Relaxed point defects in NaLiZn2Al2Mg2Te8 (P-4)

Each is one defect in a periodic cell, named by the atoms that it adds and removes. Nearby atoms may have rearranged, and its site needn't be the most stable one. Unless it was free, the lattice is the bulk crystal's, which may come from another functional.

One interstitial Te atom (Al8Li4Mg8Na4Te33Zn8, charge -1, atomic moments summing to 0.6 μB), loosely relaxed in r2SCAN:
65
Lattice="-12.7677 0 0 0 -12.7677 0 -6.3839 -6.3839 12.3923" pbc="T T T"
Zn -3.219 -9.602 0.035
Na -6.502 -6.172 0.027
Zn -3.163 -3.137 0.007
Na -12.704 -6.323 0.053
Na -6.508 -12.77 0.152
Te -1.635 -8.145 1.609
Te -11.077 -4.481 1.644
Te -1.588 -1.692 1.601
Te -4.755 -10.98 1.718
Te -11.103 -10.871 1.664
Te -7.967 -8.095 1.72
Te -4.615 -4.634 1.674
Te -7.778 -1.885 2.172
Mg -9.508 -12.735 3.131
Al -12.73 -9.464 3.143
Al -12.772 -3.129 3.139
Mg -3.115 -12.719 3.225
Al -6.345 -9.525 3.235
Mg -3.125 -6.418 3.22
Mg -9.468 -6.243 3.213
Al -6.043 -3.257 3.395
Te -11.297 -14.33 4.679
Te -14.18 -11.028 4.706
Te -11.317 -7.857 4.668
Te -14.21 -4.718 4.702
Te -7.821 -11.118 4.752
Te -4.86 -8.004 4.796
Te -7.664 -4.77 4.828
Te -4.639 -14.431 4.88
Zn -6.369 -12.885 6.12
Li -9.745 -9.615 6.057
Li -9.52 -3.168 6.118
Zn -12.744 -12.694 6.156
Li -15.911 -9.543 6.31
Zn -12.767 -6.303 6.271
Zn -6.332 -6.438 6.373
Li -15.855 -3.316 6.41
Te -8.295 -7.831 7.518
Te -14.331 -14.187 7.642
Te -4.761 -11.409 7.564
Te -8.043 -14.236 7.717
Te -11.096 -4.832 7.698
Te -11.17 -11.278 7.755
Te -14.4 -7.753 7.786
Te -4.744 -4.951 7.879
Mg -6.898 -9.976 8.664
Mg -12.626 -15.765 9.171
Al -15.996 -12.84 9.16
Mg -6.436 -15.975 9.278
Al -9.625 -12.792 9.286
Mg -12.836 -9.533 9.26
Al -9.637 -6.379 9.269
Al -15.946 -6.421 9.542
Te -5.321 -8.252 10.017
Te -14.344 -17.216 10.678
Te -14.741 -11.111 10.657
Te -8.188 -17.574 10.83
Te -17.381 -14.399 10.755
Te -8.213 -11.184 10.765
Te -11.046 -7.986 10.823
Te -11.006 -14.32 10.884
Zn -16.722 -9.727 11.717
Te -15.784 -7.349 12.058
Na -18.876 -6.471 12.284
Zn -15.848 -15.897 12.388

One interstitial Zn atom (Al8Li4Mg8Na4Te32Zn9, charge +2), relaxed in r2SCAN:
65
Lattice="-12.7677 0 0 0 -12.7677 0 -6.3839 -6.3839 12.3923" pbc="T T T"
Na -0.022 -12.737 0.037
Na -6.404 -6.35 0.001
Na -12.794 -6.382 0.215
Te -11.15 -10.927 1.617
Te -1.798 -8.269 1.62
Te -8.029 -8.164 1.61
Te -4.775 -4.55 1.621
Te -11.044 -4.466 1.618
Te -1.654 -1.783 1.611
Te -4.82 -11.035 1.686
Te -8.043 -1.714 1.742
Zn -6.428 -12.748 2.964
Al -12.817 -9.565 3.121
Mg -9.571 -6.359 3.115
Mg -3.243 -6.364 3.127
Al -12.773 -3.15 3.127
Mg -9.781 -12.729 3.224
Mg -3.057 -12.747 3.185
Al -6.386 -9.453 3.164
Al -6.418 -3.274 3.183
Te -11.358 -7.947 4.595
Te -14.238 -4.758 4.603
Te -4.986 -14.317 4.676
Te -7.831 -11.156 4.674
Te -14.225 -11.103 4.729
Te -4.915 -7.973 4.718
Te -7.887 -4.773 4.716
Te -11.37 -14.396 4.755
Zn -12.794 -6.351 6.142
Li -9.592 -15.951 6.184
Zn -12.797 -12.738 6.238
Li -15.957 -9.545 6.194
Li -9.714 -9.494 6.16
Zn -6.406 -6.378 6.208
Li -15.879 -3.211 6.171
Zn -6.407 -12.732 6.391
Te -8.044 -7.878 7.63
Te -14.405 -7.806 7.65
Te -11.165 -4.911 7.639
Te -4.784 -4.855 7.623
Te -14.449 -14.194 7.685
Te -8.052 -14.24 7.71
Te -11.131 -11.283 7.678
Te -4.759 -11.234 7.715
Mg -12.802 -15.956 9.142
Al -9.611 -6.401 9.147
Al -15.971 -6.317 9.143
Mg -6.357 -15.925 9.218
Al -15.993 -12.743 9.248
Al -9.589 -12.737 9.245
Mg -6.459 -9.564 9.229
Mg -12.761 -9.527 9.152
Te -8.144 -17.578 10.654
Te -14.612 -17.45 10.687
Te -11.056 -14.384 10.698
Te -14.53 -11.092 10.699
Te -10.961 -8.029 10.706
Te -17.438 -7.903 10.659
Te -17.43 -14.314 10.789
Te -8.149 -11.181 10.8
Zn -9.476 -15.901 12.099
Zn -16.133 -9.6 12.102
Na -12.848 -6.413 12.181
Zn -15.995 -15.911 12.333
Zn -9.57 -9.574 12.341

One interstitial Al atom (Al9Li4Mg8Na4Te32Zn8, charge +3), relaxed in r2SCAN:
65
Lattice="-12.7677 0 0 0 -12.7677 0 -6.3839 -6.3839 12.3923" pbc="T T T"
Na -12.766 -6.379 0.037
Na -6.38 -12.763 0.082
Na -6.378 -6.375 0.375
Te -4.735 -10.956 1.637
Te -8.198 -8.343 1.636
Te -1.623 -8.204 1.624
Te -11.138 -4.56 1.629
Te -8.022 -1.814 1.625
Te -4.553 -4.418 1.656
Te -11.21 -11.116 1.85
Te -1.55 -1.644 1.844
Al -6.403 -9.597 3.125
Mg -9.628 -6.399 3.114
Mg -3.136 -6.379 3.122
Al -6.363 -3.167 3.133
Al -12.764 -12.767 3.155
Al -12.776 -9.428 3.233
Al -12.755 -3.333 3.231
Mg -9.323 -12.796 3.272
Mg -3.439 -12.75 3.281
Te -4.955 -7.951 4.57
Te -7.822 -4.816 4.566
Te -11.331 -14.344 4.747
Te -14.196 -11.191 4.745
Te -4.981 -14.437 4.8
Te -7.786 -11.101 4.784
Te -11.275 -7.978 4.758
Te -14.252 -4.791 4.752
Zn -6.39 -6.384 6.144
Li -9.558 -9.567 6.217
Li -3.395 -9.452 6.213
Zn -12.769 -6.389 6.243
Li -9.362 -3.329 6.235
Li -15.966 -3.213 6.217
Zn -6.383 -12.76 6.284
Zn -12.768 -12.769 6.521
Te -14.421 -7.909 7.623
Te -11.131 -4.869 7.628
Te -4.773 -4.94 7.647
Te -8.047 -14.227 7.702
Te -4.72 -11.293 7.703
Te -8.001 -7.832 7.654
Te -14.433 -14.282 7.753
Te -11.108 -11.251 7.753
Al -15.984 -6.432 9.138
Al -9.56 -6.342 9.144
Mg -6.401 -15.993 9.156
Mg -12.682 -15.944 9.234
Mg -12.863 -9.594 9.231
Mg -6.364 -9.541 9.165
Al -9.596 -12.801 9.272
Al -15.949 -12.735 9.269
Te -14.457 -17.639 10.625
Te -11.088 -7.902 10.63
Te -8.218 -17.476 10.703
Te -17.425 -14.391 10.698
Te -8.117 -11.147 10.697
Te -17.322 -8.051 10.714
Te -11.058 -14.31 10.849
Te -14.485 -11.229 10.847
Zn -15.641 -15.782 11.907
Zn -9.905 -9.76 11.908
Na -6.381 -6.37 12.185
Zn -9.605 -15.937 12.334
Zn -15.927 -9.595 12.331

Te in place of one Na atom (Al8Li4Mg8Na3Te33Zn8, charge +1), relaxed in r2SCAN:
64
Lattice="-12.7677 0 0 0 -12.7677 0 -6.3839 -6.3839 12.3923" pbc="T T T"
Na -12.773 -6.374 0.028
Na -6.275 -6.359 0.062
Zn -9.467 -3.311 0.054
Te -12.094 -0.435 0.633
Te -4.779 -10.943 1.586
Te -1.688 -8.178 1.586
Te -8.031 -8.125 1.627
Te -7.986 -1.804 1.628
Te -11.132 -4.601 1.662
Te -4.651 -4.504 1.656
Te -1.682 -1.849 1.676
Te -10.957 -10.733 1.815
Al -6.414 -9.582 3.132
Mg -9.605 -12.867 3.153
Mg -3.262 -12.664 3.156
Al -12.889 -9.492 3.195
Mg -9.592 -6.386 3.203
Mg -3.197 -6.405 3.151
Al -12.74 -3.237 3.226
Al -6.349 -3.165 3.169
Te -11.328 -14.398 4.742
Te -4.888 -14.357 4.696
Te -7.855 -11.177 4.66
Te -14.259 -11.141 4.696
Te -11.351 -8.009 4.72
Te -4.944 -8.009 4.664
Te -14.262 -4.784 4.707
Te -7.826 -4.747 4.671
Li -9.577 -9.608 6.15
Zn -12.792 -12.753 6.219
Zn -6.375 -12.735 6.194
Li -3.218 -9.546 6.179
Zn -12.784 -6.361 6.229
Zn -6.389 -6.394 6.169
Li -9.546 -3.192 6.185
Li -3.204 -3.194 6.194
Te -8.055 -7.828 7.636
Te -14.435 -14.218 7.677
Te -8.006 -14.226 7.675
Te -11.157 -11.289 7.677
Te -4.777 -11.246 7.696
Te -14.432 -7.831 7.708
Te -11.149 -4.876 7.671
Te -4.81 -4.895 7.68
Mg -6.486 -16.009 9.246
Mg -12.773 -15.921 9.185
Al -15.996 -12.756 9.212
Al -9.6 -12.786 9.19
Mg -12.797 -9.587 9.205
Mg -6.501 -9.567 9.155
Al -15.966 -6.289 9.186
Al -9.575 -6.332 9.204
Te -14.556 -17.491 10.739
Te -17.436 -14.379 10.697
Te -10.977 -14.412 10.724
Te -14.514 -11.21 10.748
Te -8.175 -11.162 10.719
Te -17.245 -8.146 10.677
Te -11.023 -7.981 10.68
Te -8.124 -17.652 10.806
Zn -9.636 -9.573 12.204
Zn -9.557 -16.022 12.282
Zn -15.91 -15.816 12.252
Na -12.774 -6.379 12.382

Te in place of one Na atom (Al8Li4Mg8Na3Te33Zn8, charge +3), relaxed in r2SCAN:
64
Lattice="-12.7677 0 0 0 -12.7677 0 -6.3839 -6.3839 12.3923" pbc="T T T"
Zn -3.264 -9.498 0.204
Zn -9.496 -3.273 0.193
Te -11.046 -10.877 1.631
Te -8.07 -8.196 1.639
Te -4.681 -4.56 1.641
Te -1.732 -1.861 1.62
Te -4.802 -10.995 1.664
Te -1.61 -8.134 1.669
Te -11.155 -4.628 1.675
Te -7.964 -1.767 1.66
Mg -9.508 -12.825 3.226
Mg -3.263 -12.698 3.235
Al -12.845 -9.551 3.225
Al -6.421 -9.571 3.175
Mg -9.585 -6.41 3.202
Mg -3.186 -6.367 3.201
Al -12.697 -3.212 3.224
Al -6.343 -3.19 3.173
Te -11.302 -14.361 4.708
Te -4.889 -14.404 4.725
Te -14.234 -11.17 4.714
Te -7.867 -11.133 4.722
Te -11.305 -8.057 4.724
Te -4.927 -8.007 4.668
Te -7.832 -4.767 4.657
Te -14.232 -4.725 4.719
Zn -6.377 -6.38 6.133
Li -9.543 -3.206 6.145
Li -15.931 -15.932 6.244
Zn -12.763 -12.764 6.238
Zn -6.376 -12.765 6.19
Li -9.585 -9.61 6.246
Li -3.205 -9.559 6.161
Zn -12.763 -6.381 6.193
Te -8.015 -14.252 7.662
Te -14.379 -14.208 7.729
Te -11.152 -11.322 7.731
Te -4.746 -11.279 7.667
Te -14.425 -7.839 7.678
Te -7.973 -7.847 7.665
Te -11.093 -4.92 7.67
Te -4.791 -4.911 7.666
Mg -6.461 -9.655 9.144
Mg -12.741 -15.966 9.183
Mg -6.31 -15.884 9.153
Al -9.573 -12.81 9.214
Al -15.955 -12.725 9.22
Mg -12.791 -9.574 9.193
Al -9.6 -6.477 9.158
Al -15.929 -6.287 9.154
Te -14.519 -17.526 10.716
Te -10.916 -14.493 10.748
Te -17.374 -14.35 10.724
Te -8.16 -11.187 10.724
Te -17.286 -8.096 10.736
Te -11.012 -8.006 10.718
Te -8.225 -17.464 10.775
Te -14.593 -11.066 10.764
Zn -15.866 -15.865 12.21
Zn -9.659 -9.661 12.206
Na -19.148 -12.766 12.391
Na -12.744 -12.779 12.383
Te -19.133 -6.401 12.373
Na -12.764 -6.381 12.377

Te in place of one Na atom (Al8Li4Mg8Na3Te33Zn8, charge -1), loosely relaxed in r2SCAN:
64
Lattice="-12.7677 0 0 0 -12.7677 0 -6.3839 -6.3839 12.3923" pbc="T T T"
Te -11.038 -11.908 0.558
Te -1.458 -1.644 1.422
Te -7.993 -8.343 1.468
Te -4.75 -11.068 1.592
Te -11.179 -4.649 1.612
Te -4.708 -4.553 1.59
Te -8.037 -1.891 1.635
Te -1.799 -8.133 1.673
Te -10.999 -10.176 2.703
Mg -3.177 -12.893 3.049
Mg -9.675 -12.772 2.96
Al -6.385 -9.658 3.099
Mg -9.669 -6.592 3.063
Al -6.4 -3.27 3.127
Al -12.823 -3.149 3.057
Mg -3.287 -6.335 3.195
Al -13.229 -9.363 3.534
Te -11.352 -14.353 4.609
Te -7.821 -11.246 4.643
Te -7.899 -4.89 4.577
Te -4.93 -14.455 4.651
Te -4.985 -8.044 4.668
Te -14.309 -4.655 4.668
Te -14.521 -11.205 4.834
Te -11.499 -7.797 4.922
Li -9.534 -3.165 6.028
Zn -12.804 -12.75 6.144
Li -9.634 -9.602 6.077
Li -3.254 -15.956 6.234
Zn -6.373 -12.825 6.176
Zn -6.463 -6.434 6.175
Li -3.381 -9.59 6.295
Zn -12.876 -6.114 6.355
Te -14.427 -7.873 7.61
Te -7.994 -14.306 7.697
Te -14.413 -14.221 7.669
Te -11.142 -11.336 7.659
Te -8.081 -7.887 7.675
Te -4.822 -4.967 7.66
Te -11.022 -4.809 7.679
Te -4.859 -11.347 7.776
Mg -12.639 -15.834 9.111
Al -15.978 -6.449 9.148
Al -15.995 -12.811 9.243
Al -9.546 -12.79 9.209
Mg -12.779 -9.585 9.164
Mg -6.435 -16.082 9.296
Mg -6.46 -9.556 9.259
Al -9.564 -6.362 9.267
Te -14.308 -17.623 10.404
Te -17.3 -14.549 10.733
Te -14.584 -11.135 10.708
Te -17.408 -7.975 10.737
Te -11.009 -8.036 10.71
Te -10.915 -14.405 10.772
Te -8.163 -11.183 10.777
Te -8.055 -17.736 10.896
Zn -15.81 -16.334 12.1
Zn -9.539 -16.094 12.338
Na -19.125 -12.926 12.379
Na -12.766 -12.758 12.385
Zn -16.021 -9.597 12.355
Zn -9.503 -9.49 12.375
Na -12.851 -6.446 12.385

Te in place of one Na atom (Al8Li4Mg8Na3Te33Zn8, charge -3), loosely relaxed in r2SCAN:
64
Lattice="-12.7677 0 0 0 -12.7677 0 -6.3839 -6.3839 12.3923" pbc="T T T"
Zn -9.639 -9.742 0.028
Na -6.287 -6.194 0.134
Te -11.327 -11.167 1.488
Te -7.979 -8.226 1.532
Te -4.549 -10.963 1.617
Te -7.942 -1.711 1.63
Te -1.539 -8.097 1.65
Te -10.971 -4.613 1.739
Te -4.563 -4.353 1.688
Te -13.904 -1.742 2.223
Al -6.298 -9.578 3.044
Mg -9.639 -12.764 3.123
Al -12.682 -9.602 3.116
Mg -3.064 -6.278 3.147
Mg -2.983 -12.801 3.224
Mg -9.451 -6.456 3.172
Al -6.327 -3.096 3.183
Al -12.453 -3.276 3.505
Te -7.804 -11.106 4.573
Te -4.879 -7.957 4.576
Te -4.885 -14.295 4.743
Te -11.211 -8.054 4.701
Te -7.76 -4.757 4.682
Te -14.135 -11.081 4.778
Te -14.077 -4.864 4.833
Te -10.941 -14.491 4.976
Zn -12.678 -12.879 6.122
Li -3.368 -9.677 6.123
Li -15.873 -3.199 6.118
Zn -6.319 -12.58 6.215
Li -9.487 -9.613 6.199
Zn -6.306 -6.385 6.201
Zn -12.705 -6.523 6.331
Li -9.385 -3.389 6.477
Te -14.628 -7.904 7.519
Te -7.915 -14.152 7.597
Te -11.112 -11.377 7.6
Te -8.029 -7.784 7.627
Te -14.397 -14.229 7.671
Te -4.656 -4.917 7.675
Te -11.142 -5.028 7.839
Te -4.862 -11.168 7.881
Mg -13.199 -9.927 8.814
Mg -6.197 -15.77 9.076
Mg -12.783 -15.976 9.219
Al -9.593 -12.866 9.167
Al -16.032 -12.767 9.197
Al -15.94 -6.439 9.288
Al -9.579 -6.535 9.489
Mg -6.914 -8.922 9.908
Te -11.674 -8.283 10.206
Te -8.069 -17.072 10.433
Te -8.341 -11.233 10.736
Te -14.482 -17.575 10.785
Te -17.313 -14.399 10.794
Te -11.075 -14.354 10.758
Te -14.635 -11.224 10.779
Te -17.376 -7.762 11.022
Te -8.514 -7.368 11.753
Zn -10.009 -9.467 11.852
Zn -9.413 -15.875 12.28
Na -12.467 -6.467 12.333
Na -19.085 -12.615 12.375
Zn -15.936 -9.496 12.385

Te in place of one Na atom (Al8Li4Mg8Na3Te33Zn8, charge +2, atomic moments summing to 0.6 μB), relaxed in r2SCAN:
64
Lattice="-12.7677 0 0 0 -12.7677 0 -6.3839 -6.3839 12.3923" pbc="T T T"
Na -6.283 -6.418 0.02
Na -0.009 -6.382 0.007
Zn -3.194 -9.598 0.077
Zn -9.49 -3.263 0.065
Te -12.373 -0.336 0.377
Te -4.812 -10.969 1.631
Te -8.048 -8.15 1.633
Te -1.655 -8.145 1.646
Te -11.157 -4.58 1.631
Te -8.007 -1.768 1.64
Te -11.028 -10.8 1.72
Te -4.694 -4.546 1.654
Te -1.775 -1.863 1.665
Mg -9.524 -12.784 3.214
Mg -3.284 -12.667 3.211
Al -6.417 -9.554 3.163
Al -12.871 -9.512 3.225
Mg -9.603 -6.373 3.172
Mg -3.19 -6.365 3.194
Al -12.737 -3.211 3.205
Al -6.374 -3.171 3.159
Te -11.323 -14.351 4.683
Te -4.905 -14.386 4.703
Te -14.258 -11.144 4.717
Te -7.843 -11.13 4.721
Te -11.312 -8.028 4.714
Te -4.935 -7.992 4.676
Te -14.226 -4.746 4.722
Te -7.851 -4.748 4.661
Zn -6.401 -6.374 6.147
Li -9.567 -3.176 6.145
Li -15.955 -15.941 6.207
Zn -12.786 -12.764 6.22
Zn -6.369 -12.766 6.205
Li -9.591 -9.601 6.215
Li -3.218 -9.54 6.177
Zn -12.742 -6.369 6.219
Te -8.004 -14.253 7.671
Te -14.402 -14.227 7.699
Te -11.155 -11.321 7.701
Te -4.745 -11.279 7.682
Te -14.411 -7.832 7.683
Te -8.014 -7.835 7.656
Te -11.098 -4.896 7.688
Te -4.801 -4.894 7.655
Mg -6.484 -9.635 9.126
Al -15.94 -6.279 9.142
Mg -12.754 -15.954 9.19
Mg -6.379 -15.955 9.214
Al -9.581 -12.81 9.2
Al -15.955 -12.746 9.221
Mg -12.795 -9.595 9.194
Al -9.566 -6.409 9.209
Te -17.257 -8.134 10.622
Te -14.551 -17.504 10.726
Te -10.915 -14.486 10.732
Te -17.396 -14.358 10.715
Te -8.177 -11.174 10.718
Te -11.024 -7.998 10.696
Te -8.135 -17.569 10.824
Te -14.524 -11.164 10.771
Zn -15.89 -15.834 12.244
Zn -9.682 -9.638 12.205
Na -12.781 -6.384 12.367

Te in place of one Na atom (Al8Li4Mg8Na3Te33Zn8, charge -2, atomic moments summing to 0.6 μB), loosely relaxed in r2SCAN:
64
Lattice="-12.7677 0 0 0 -12.7677 0 -6.3839 -6.3839 12.3923" pbc="T T T"
Zn -9.637 -9.731 0.045
Zn -3.093 -9.342 0.001
Zn -9.53 -3.141 0.026
Na -6.366 -6.212 0.193
Te -11.349 -11.151 1.477
Te -4.561 -10.952 1.598
Te -8 -8.257 1.588
Te -1.562 -8.043 1.719
Te -10.991 -4.657 1.712
Te -4.62 -4.427 1.724
Te -7.932 -1.742 1.651
Te -1.335 -1.916 1.893
Mg -9.649 -12.78 3.077
Mg -3.013 -12.844 3.112
Al -12.715 -9.615 3.11
Al -6.297 -9.608 3.072
Mg -9.467 -6.462 3.199
Mg -3.134 -6.282 3.235
Al -6.321 -3.115 3.22
Al -12.568 -3.315 3.362
Te -7.795 -11.189 4.547
Te -4.905 -7.998 4.641
Te -14.176 -11.163 4.703
Te -11.252 -8.071 4.686
Te -7.796 -4.739 4.717
Te -11.095 -14.485 4.844
Te -4.846 -14.305 4.753
Te -14.121 -4.824 4.849
Zn -12.723 -12.869 6.136
Li -9.528 -9.714 6.051
Li -3.295 -9.689 6.136
Zn -6.316 -12.618 6.223
Zn -6.376 -6.409 6.198
Li -15.914 -3.212 6.204
Zn -12.737 -6.527 6.296
Li -9.458 -16.086 6.451
Te -8.072 -7.957 7.508
Te -11.11 -11.369 7.582
Te -14.531 -7.957 7.614
Te -14.406 -14.214 7.709
Te -7.908 -14.135 7.675
Te -4.694 -4.99 7.699
Te -11.163 -5.074 7.816
Te -4.855 -11.155 7.875
Mg -13.037 -9.885 8.971
Mg -6.12 -15.817 9.144
Al -16.016 -12.74 9.241
Al -9.552 -12.739 9.225
Mg -12.737 -15.942 9.253
Al -9.754 -6.82 9.285
Al -15.906 -6.455 9.299
Mg -6.585 -9.124 9.573
Te -8.286 -16.812 10.365
Te -11.466 -8.395 10.553
Te -14.498 -17.528 10.76
Te -17.295 -14.376 10.828
Te -11.081 -14.221 10.785
Te -14.616 -11.202 10.8
Te -8.23 -11.076 10.765
Te -17.311 -7.815 11.007
Te -8.287 -6.863 11.396
Zn -9.542 -9.277 12.281
Na -12.582 -6.38 12.349
Na -19.128 -12.651 12.36

Te in place of one Li atom (Al8Li3Mg8Na4Te33Zn8, charge -1), loosely relaxed in r2SCAN:
64
Lattice="-12.7677 0 0 0 -12.7677 0 -6.3839 -6.3839 12.3923" pbc="T T T"
Zn -3.094 -9.759 0.144
Zn -9.553 -9.469 0.088
Na -0.12 -6.402 0.143
Na -12.629 -12.679 0.154
Te -7.854 -8.085 1.582
Te -11.111 -4.56 1.578
Te -4.76 -4.596 1.605
Te -1.62 -1.781 1.563
Te -8.058 -1.748 1.646
Te -4.788 -11.077 1.658
Te -11.047 -10.868 1.809
Te -1.63 -8.296 1.792
Mg -9.398 -6.271 3.048
Mg -3.179 -12.802 3.143
Al -6.381 -3.151 3.114
Al -12.736 -3.15 3.097
Al -6.331 -9.574 3.182
Mg -3.186 -6.385 3.156
Mg -9.48 -12.677 3.277
Al -12.701 -9.582 3.41
Te -11.356 -7.603 4.548
Te -14.274 -4.637 4.634
Te -11.29 -14.38 4.682
Te -4.932 -14.363 4.662
Te -4.883 -7.974 4.712
Te -7.797 -4.706 4.691
Te -14.288 -11.235 4.764
Te -7.818 -11.011 4.766
Zn -6.363 -12.689 6.137
Li -3.298 -3.201 6.127
Li -9.565 -15.954 6.203
Zn -12.945 -13.006 6.201
Li -15.941 -9.547 6.231
Zn -6.366 -6.361 6.241
Zn -12.821 -6.161 6.226
Te -11.099 -9.844 6.496
Te -8.033 -7.815 7.589
Te -7.903 -14.275 7.668
Te -4.765 -11.277 7.697
Te -14.457 -7.664 7.654
Te -4.781 -4.834 7.698
Te -14.585 -14.403 7.77
Te -11.123 -4.837 7.771
Te -11.534 -12.04 8.272
Mg -12.613 -9.411 8.844
Mg -6.419 -9.489 9.129
Al -9.487 -6.386 9.211
Al -16.001 -6.276 9.246
Mg -12.754 -15.932 9.339
Mg -6.331 -15.93 9.298
Al -15.988 -12.719 9.273
Al -9.398 -12.994 9.372
Te -14.572 -10.942 10.602
Te -8.113 -11.137 10.709
Te -10.939 -8.04 10.674
Te -17.425 -7.935 10.709
Te -8.071 -17.572 10.787
Te -14.601 -17.475 10.833
Te -10.832 -14.565 10.944
Te -17.386 -14.312 10.862
Na -12.733 -12.641 12.129
Zn -9.579 -9.608 12.334
Zn -15.987 -9.508 12.306
Na -12.77 -6.453 12.312

Te in place of one Li atom (Al8Li3Mg8Na4Te33Zn8, charge -3), loosely relaxed in r2SCAN:
64
Lattice="-12.7677 0 0 0 -12.7677 0 -6.3839 -6.3839 12.3923" pbc="T T T"
Zn -3.112 -3.309 0.043
Zn -9.613 -9.561 0.105
Na -6.525 -6.166 0.073
Na -12.697 -6.549 0.437
Te -1.933 -8.555 1.363
Te -11.086 -11.177 1.593
Te -10.942 -4.398 1.557
Te -4.891 -11.251 1.698
Te -7.912 -8.24 1.669
Te -7.825 -1.754 1.728
Te -1.618 -1.797 1.683
Te -4.654 -4.661 1.767
Al -12.86 -9.733 2.885
Mg -2.973 -6.571 3.115
Mg -9.44 -6.39 3.113
Al -12.666 -3.173 3.143
Al -6.352 -9.695 3.24
Mg -9.447 -12.765 3.255
Mg -3.166 -12.816 3.269
Te -11.891 -7.451 3.262
Al -6.28 -3.229 3.268
Te -11.233 -14.398 4.722
Te -14.154 -11.165 4.733
Te -4.809 -8.061 4.67
Te -14.227 -4.689 4.68
Te -4.916 -14.378 4.845
Te -7.923 -11.044 4.846
Te -7.784 -4.825 4.765
Li -9.539 -15.974 6.267
Li -15.914 -15.94 6.261
Zn -12.666 -12.784 6.283
Zn -6.464 -12.703 6.277
Li -15.907 -9.573 6.275
Zn -6.242 -6.452 6.269
Zn -12.783 -6.173 6.386
Te -11.019 -8.048 6.581
Te -14.426 -14.169 7.733
Te -7.96 -14.29 7.804
Te -10.948 -11.511 7.763
Te -4.759 -11.291 7.768
Te -7.612 -7.987 7.837
Te -14.593 -7.667 7.775
Te -4.797 -4.789 7.758
Te -11.248 -4.595 7.864
Mg -12.467 -9.35 8.747
Al -9.853 -6.814 8.672
Al -15.945 -12.705 9.317
Al -16.111 -6.302 9.329
Mg -6.472 -16.009 9.417
Mg -12.875 -15.795 9.381
Al -9.577 -12.935 9.398
Mg -6.262 -9.656 9.493
Te -8.41 -17.675 10.512
Te -14.453 -10.942 10.571
Te -10.873 -8.189 10.741
Te -14.624 -17.463 10.81
Te -17.366 -14.347 10.849
Te -8.059 -11.338 10.927
Te -11.124 -14.359 10.97
Te -17.379 -7.913 10.957
Na -12.758 -6.503 12.133
Zn -9.85 -16.33 12.215
Na -6.632 -19.03 12.32
Zn -15.745 -9.423 12.357

Te in place of one Mg atom (Al8Li4Mg7Na4Te33Zn8, charge +2), loosely relaxed in r2SCAN:
64
Lattice="-12.7677 0 0 0 -12.7677 0 -6.3839 -6.3839 12.3923" pbc="T T T"
Na -6.442 -12.716 0.041
Zn -9.578 -9.568 0.026
Zn -3.193 -9.572 0.025
Na -6.347 -6.411 0.038
Zn -3.139 -3.245 0.107
Zn -9.634 -3.109 0.114
Te -11.136 -10.985 1.628
Te -4.743 -10.983 1.648
Te -8.016 -8.176 1.648
Te -1.624 -8.16 1.616
Te -11.136 -4.61 1.666
Te -4.762 -4.594 1.661
Te -8.003 -1.775 1.668
Te -1.61 -1.766 1.661
Al -12.769 -9.574 3.119
Mg -3.191 -6.404 3.149
Mg -9.583 -12.75 3.165
Mg -3.213 -12.775 3.175
Al -6.381 -9.581 3.159
Mg -9.546 -6.386 3.175
Al -12.77 -3.198 3.171
Al -6.383 -3.191 3.191
Te -11.295 -14.395 4.698
Te -4.918 -14.398 4.717
Te -14.25 -11.12 4.667
Te -7.855 -11.144 4.697
Te -11.288 -8.03 4.669
Te -4.909 -8.009 4.693
Te -14.252 -4.772 4.692
Te -7.848 -4.755 4.713
Zn -12.871 -12.818 6.086
Li -9.526 -9.515 6.144
Zn -12.67 -6.336 6.09
Zn -6.395 -12.77 6.169
Li -3.234 -9.639 6.153
Zn -6.374 -6.387 6.163
Li -9.565 -3.187 6.188
Li -3.192 -3.202 6.186
Te -11.072 -11.402 7.567
Te -14.446 -7.767 7.603
Te -14.401 -14.243 7.673
Te -8.02 -14.221 7.685
Te -4.786 -11.305 7.674
Te -7.994 -7.841 7.673
Te -11.148 -4.894 7.669
Te -4.741 -4.941 7.673
Al -9.499 -6.292 9.141
Mg -12.771 -15.953 9.21
Mg -6.381 -15.971 9.215
Al -16.052 -12.851 9.15
Mg -6.39 -9.575 9.205
Al -9.528 -12.825 9.307
Te -12.756 -9.589 9.27
Al -16.012 -6.328 9.315
Te -14.558 -17.487 10.748
Te -8.2 -11.094 10.739
Te -17.353 -8.047 10.745
Te -8.168 -17.507 10.757
Te -17.382 -14.416 10.758
Te -10.989 -14.421 10.753
Te -10.842 -7.868 10.847
Te -14.726 -11.266 10.856
Na -6.396 -12.737 12.37
Na -19.137 -6.391 12.375
